Relaxed crystal structures

LaVAl2 (R-3m), relaxed in r2SCAN:
{"group": "R-3m", "cell": {"a": 4.503, "c": 16.362}, "sites": [["La", "3a", 0, 0, 0], ["V", "3b", 0, 0, 0.5], ["Al", "6c", 0, 0, 0.2005]]}

LaVAl2 (R-3m), relaxed in r2SCAN:
{"group": "R-3m", "cell": {"a": 5.686, "c": 27.034}, "sites": [["La", "3a", 0, 0, 0], ["La", "6c", 0, 0, 0.144], ["V", "3b", 0, 0, 0.5], ["V", "6c", 0, 0, 0.3316], ["Al", "18h", 0.4972, 0.5028, 0.0807]]}

LaVAl2 (Cmcm), relaxed in r2SCAN:
{"group": "Cmcm", "cell": {"a": 3.716, "b": 20.395, "c": 4.653}, "sites": [["La", "4c", 0, 0.1035, 0.25], ["V", "4c", 0, 0.7412, 0.25], ["Al", "4c", 0, 0.4674, 0.25], ["Al", "4c", 0, 0.3331, 0.25]]}

LaVAl2 (P-1), relaxed in r2SCAN:
{"group": "P-1", "cell": {"a": 5.811, "b": 5.78, "c": 48.785, "alpha": 86.3, "beta": 88.27, "gamma": 89.98}, "sites": [["La", "2i", 0.4947, 0.7386, 0.0208], ["La", "2i", 0.9841, 0.7158, 0.0626], ["La", "2i", 0.9735, 0.1935, 0.1041], ["La", "2i", 0.4628, 0.1707, 0.1458], ["La", "2i", 0.4523, 0.6482, 0.1874], ["La", "2i", 0.9416, 0.6254, 0.2291], ["La", "2i", 0.9312, 0.1012, 0.2706], ["La", "2i", 0.4206, 0.0775, 0.3127], ["La", "2i", 0.4099, 0.5375, 0.353], ["La", "2i", 0.8992, 0.5458, 0.3953], ["Al", "1a", 0, 0, 0], ["Al", "1c", 0, 0.5, 0], ["Al", "2i", 0.2395, 0.2272, 0.0416], ["Al", "2i", 0.7394, 0.2272, 0.0416], ["Al", "2i", 0.4788, 0.9546, 0.0833], ["Al", "2i", 0.4788, 0.4546, 0.0833], ["Al", "2i", 0.2181, 0.6821, 0.125], ["Al", "2i", 0.7183, 0.6821, 0.125], ["Al", "2i", 0.9575, 0.9093, 0.1666], ["Al", "2i", 0.9576, 0.4097, 0.1666], ["Al", "2i", 0.1966, 0.1368, 0.2082], ["Al", "2i", 0.6972, 0.1366, 0.2082], ["Al", "2i", 0.4364, 0.8634, 0.2499], ["Al", "2i", 0.4361, 0.3636, 0.2499], ["Al", "2i", 0.1741, 0.5892, 0.2914], ["Al", "2i", 0.6772, 0.5895, 0.2914], ["Al", "2i", 0.9147, 0.8175, 0.3332], ["Al", "2i", 0.915, 0.3139, 0.3329], ["Al", "2i", 0.1548, 0.0362, 0.3748], ["Al", "2i", 0.6534, 0.0366, 0.3752], ["Al", "2i", 0.3927, 0.6818, 0.4174], ["V", "2i", 0.3873, 0.1799, 0.4201], ["V", "2i", 0.895, 0.1108, 0.4235], ["V", "2i", 0.1298, 0.8905, 0.4535], ["V", "2i", 0.6473, 0.8824, 0.4529], ["V", "2i", 0.1263, 0.3918, 0.4523], ["V", "2i", 0.6418, 0.3887, 0.4523], ["V", "2i", 0.8764, 0.128, 0.4847], ["V", "2i", 0.38, 0.1343, 0.4841], ["V", "2i", 0.8787, 0.6264, 0.4858], ["V", "2i", 0.3797, 0.637, 0.4835]]}

LaVAl2 (P63/mmc), relaxed in r2SCAN:
{"group": "P6_3/mmc", "cell": {"a": 5.683, "c": 18.059}, "sites": [["La", "2c", "1/3", "2/3", 0.25], ["La", "4f", "1/3", "2/3", 0.0341], ["V", "2a", 0, 0, 0], ["V", "2b", 0, 0, 0.25], ["V", "2d", "1/3", "2/3", 0.75], ["Al", "12k", 0.8351, 0.6702, 0.1289]]}

La2VAl3 (R-3m), relaxed in r2SCAN:
{"group": "R-3m", "cell": {"a": 5.795, "c": 13.946}, "sites": [["La", "6c", 0, 0, 0.3765], ["V", "3a", 0, 0, 0], ["Al", "9d", 0.5, 0, 0.5]]}

La5V12Al14 (P-4m2), relaxed in r2SCAN:
{"group": "P-4m2", "cell": {"a": 5.986, "c": 16.377}, "sites": [["La", "1a", 0, 0, 0], ["La", "2g", 0, 0.5, 0.119], ["La", "2f", 0.5, 0.5, 0.2458], ["Al", "4k", 0.2581, 0.5, 0.9391], ["Al", "4j", 0.2621, 0, 0.1749], ["Al", "2g", 0, 0.5, 0.323], ["Al", "2e", 0, 0, 0.3193], ["Al", "2g", 0, 0.5, 0.6809], ["V", "8l", 0.2568, 0.2545, 0.4175], ["V", "1d", 0, 0, 0.5], ["V", "1c", 0.5, 0.5, 0.5], ["V", "2g", 0, 0.5, 0.4999]]}

La5V14Al12 (P-4m2), relaxed in r2SCAN:
{"group": "P-4m2", "cell": {"a": 5.906, "c": 16.673}, "sites": [["La", "1a", 0, 0, 0], ["La", "2g", 0, 0.5, 0.1192], ["La", "2f", 0.5, 0.5, 0.2476], ["Al", "4k", 0.2575, 0.5, 0.9388], ["Al", "4j", 0.257, 0, 0.1717], ["Al", "2g", 0, 0.5, 0.3197], ["V", "2e", 0, 0, 0.3105], ["Al", "2g", 0, 0.5, 0.6849], ["V", "8l", 0.2561, 0.2513, 0.414], ["V", "1d", 0, 0, 0.5], ["V", "1c", 0.5, 0.5, 0.5], ["V", "2g", 0, 0.5, 0.4983]]}

LaVAl2 (R-3m), relaxed in r2SCAN:
{"group": "R-3m", "cell": {"a": 5.691, "c": 54.104}, "sites": [["La", "6c", 0, 0, 0.0386], ["La", "6c", 0, 0, 0.1116], ["La", "6c", 0, 0, 0.4675], ["V", "6c", 0, 0, 0.3743], ["V", "6c", 0, 0, 0.7068], ["V", "6c", 0, 0, 0.7904], ["Al", "9e", 0.5, 0, 0], ["Al", "9d", 0.5, 0, 0.5], ["Al", "18h", 0.5028, 0.4972, 0.0807]]}

LaVAl2 (C2/m), relaxed in r2SCAN:
{"group": "C2/m", "cell": {"a": 9.935, "b": 5.638, "c": 18.15, "beta": 100.49}, "sites": [["La", "4i", 0.0385, 0, 0.1183], ["La", "4i", 0.1098, 0, 0.334], ["La", "4i", 0.4678, 0, 0.4019], ["V", "4e", 0.25, 0.25, 0], ["V", "4i", 0.3567, 0, 0.1106], ["V", "4i", 0.7145, 0, 0.1118], ["Al", "2b", 0, 0.5, 0], ["Al", "4i", 0.5771, 0, 0.2342], ["Al", "8j", 0.3282, 0.2496, 0.2367], ["Al", "4i", 0.7878, 0, 0.3653], ["Al", "2c", 0, 0, 0.5], ["Al", "4f", 0.25, 0.25, 0.5]]}

LaVAl2 (Cmcm), relaxed in r2SCAN:
{"group": "Cmcm", "cell": {"a": 6.278, "b": 12.906, "c": 4.456}, "sites": [["La", "4c", 0, 0.2952, 0.25], ["V", "4c", 0, 0.8998, 0.25], ["Al", "8g", 0.2585, 0.0627, 0.25]]}

LaVAl2 (R-3m), no spin, relaxed in r2SCAN:
{"group": "R-3m", "cell": {"a": 5.605, "c": 26.693}, "sites": [["La", "3a", 0, 0, 0], ["La", "6c", 0, 0, 0.1463], ["V", "3b", 0, 0, 0.5], ["V", "6c", 0, 0, 0.3307], ["Al", "18h", 0.4958, 0.5042, 0.0797]]}

LaVAl2 (Pmma), relaxed in r2SCAN:
{"group": "Pmma", "cell": {"a": 4.422, "b": 4.402, "c": 54.982}, "sites": [["La", "2e", 0.25, 0, 0.0354], ["La", "2e", 0.25, 0, 0.1769], ["La", "2e", 0.25, 0, 0.3158], ["La", "2e", 0.25, 0, 0.752], ["La", "2e", 0.25, 0, 0.8938], ["La", "2f", 0.25, 0.5, 0.6385], ["V", "2e", 0.25, 0, 0.4355], ["V", "2e", 0.25, 0, 0.4864], ["V", "2e", 0.25, 0, 0.5398], ["V", "2f", 0.25, 0.5, 0.4602], ["V", "2f", 0.25, 0.5, 0.5138], ["V", "2f", 0.25, 0.5, 0.5641], ["Al", "2e", 0.25, 0, 0.3777], ["Al", "2e", 0.25, 0, 0.5931], ["Al", "2f", 0.25, 0.5, 0.0826], ["Al", "2f", 0.25, 0.5, 0.1296], ["Al", "2f", 0.25, 0.5, 0.2242], ["Al", "2f", 0.25, 0.5, 0.2712], ["Al", "2f", 0.25, 0.5, 0.4068], ["Al", "2f", 0.25, 0.5, 0.7031], ["Al", "2f", 0.25, 0.5, 0.7996], ["Al", "2f", 0.25, 0.5, 0.8466], ["Al", "2f", 0.25, 0.5, 0.9411], ["Al", "2f", 0.25, 0.5, 0.9881]]}

LaVAl2 (Pmmn), relaxed in r2SCAN:
{"group": "Pmmn", "origin": 2, "cell": {"a": 4.396, "b": 4.425, "c": 36.47}, "sites": [["La", "2a", 0.25, 0.25, 0.8076], ["La", "2a", 0.25, 0.25, 0.2614], ["La", "2b", 0.25, 0.75, 0.6359], ["La", "2a", 0.25, 0.25, 0.4651], ["V", "2a", 0.25, 0.25, -0.0001], ["V", "2b", 0.25, 0.75, 0.0417], ["V", "2a", 0.25, 0.25, 0.0815], ["V", "2a", 0.25, 0.25, 0.9196], ["Al", "2b", 0.25, 0.75, 0.96], ["Al", "2b", 0.25, 0.75, 0.1231], ["Al", "2b", 0.25, 0.75, 0.8764], ["Al", "2a", 0.25, 0.25, 0.1679], ["Al", "2a", 0.25, 0.25, 0.7105], ["Al", "2b", 0.25, 0.75, 0.3282], ["Al", "2b", 0.25, 0.75, 0.3991], ["Al", "2a", 0.25, 0.25, 0.562]]}
